Relaxed point defects in TiVZnC (P63mc)

Each is one defect in a periodic cell, named by the atoms that it adds and removes. Nearby atoms may have rearranged, and its site needn't be the most stable one. Unless it was free, the lattice is the bulk crystal's, which may come from another functional.

One C vacancy (C23Ti24V24Zn24, net moment 4.9 μB), relaxed in r2SCAN:
95
Lattice="-8.9141 -5.1466 0 8.9141 -5.1466 0 0 0 13.2822" pbc="T T T"
Ti 0 -8.577 1.213
Ti -4.465 -6.003 1.183
Ti -1.483 -6.012 1.183
Ti 1.483 -6.012 1.183
Ti 4.465 -6.003 1.183
Ti -5.959 -3.44 1.185
Ti -2.966 -3.424 1.183
Ti 0 -3.413 1.185
Ti 2.966 -3.424 1.183
Ti 5.959 -3.44 1.185
Ti -1.486 -0.858 1.213
Ti 1.486 -0.858 1.213
Zn -2.97 -6.856 3.427
Zn 0 -6.855 3.427
Zn 2.97 -6.856 3.427
Zn -7.422 -4.285 3.436
Zn -4.452 -4.293 3.427
Zn -1.492 -4.291 3.427
Zn 1.492 -4.291 3.427
Zn 4.452 -4.293 3.427
Zn 7.422 -4.285 3.436
Zn -2.977 -1.719 3.427
Zn 0 -1.723 3.436
Zn 2.977 -1.719 3.427
V 0 -8.575 5.576
V -4.455 -6.005 5.583
V -1.486 -6.002 5.583
V 1.486 -6.002 5.583
V 4.455 -6.005 5.583
V -5.94 -3.429 5.584
V -2.974 -3.433 5.583
V 0 -3.434 5.584
V 2.974 -3.433 5.583
V 5.94 -3.429 5.584
V -1.488 -0.859 5.576
V 1.488 -0.859 5.576
C -1.486 -7.719 6.633
C 1.486 -7.719 6.633
C -5.942 -5.147 6.633
C -2.971 -5.147 6.64
C 0 -5.146 6.64
C 2.971 -5.147 6.64
C 5.942 -5.147 6.633
C -4.458 -2.574 6.64
C -1.486 -2.574 6.633
C 1.486 -2.574 6.633
C 4.458 -2.574 6.64
C 0 0 6.625
Ti -2.97 -6.863 7.835
Ti 0 -6.865 7.827
Ti 2.97 -6.863 7.835
Ti -7.431 -4.29 7.817
Ti -4.459 -4.29 7.835
Ti -1.485 -4.287 7.835
Ti 1.485 -4.287 7.835
Ti 4.459 -4.29 7.835
Ti 7.431 -4.29 7.817
Ti -2.969 -1.714 7.827
Ti 0 -1.712 7.817
Ti 2.969 -1.714 7.827
Zn 0 -8.557 10.053
Zn -4.451 -6.004 10.079
Zn -1.489 -5.999 10.079
Zn 1.489 -5.999 10.079
Zn 4.451 -6.004 10.079
Zn -5.936 -3.427 10.081
Zn -2.974 -3.436 10.079
Zn 0 -3.439 10.081
Zn 2.974 -3.436 10.079
Zn 5.936 -3.427 10.081
Zn -1.504 -0.868 10.053
Zn 1.504 -0.868 10.053
V -2.968 -6.868 12.229
V 0 -6.892 12.235
V 2.968 -6.868 12.229
V -7.442 -4.297 12.196
V -4.464 -4.289 12.229
V -1.482 -4.282 12.229
V 1.482 -4.282 12.229
V 4.464 -4.289 12.229
V 7.442 -4.297 12.196
V -2.945 -1.7 12.235
V 0 -1.7 12.196
V 2.945 -1.7 12.235
C -1.48 -7.728 13.28
C 1.48 -7.728 13.28
C -5.953 -5.147 13.28
C -2.971 -5.147 13.275
C 0 -5.147 13.273
C 2.971 -5.147 13.275
C 5.953 -5.147 13.28
C -4.457 -2.573 13.273
C -1.481 -2.564 13.28
C 1.481 -2.564 13.28
C 4.457 -2.573 13.273
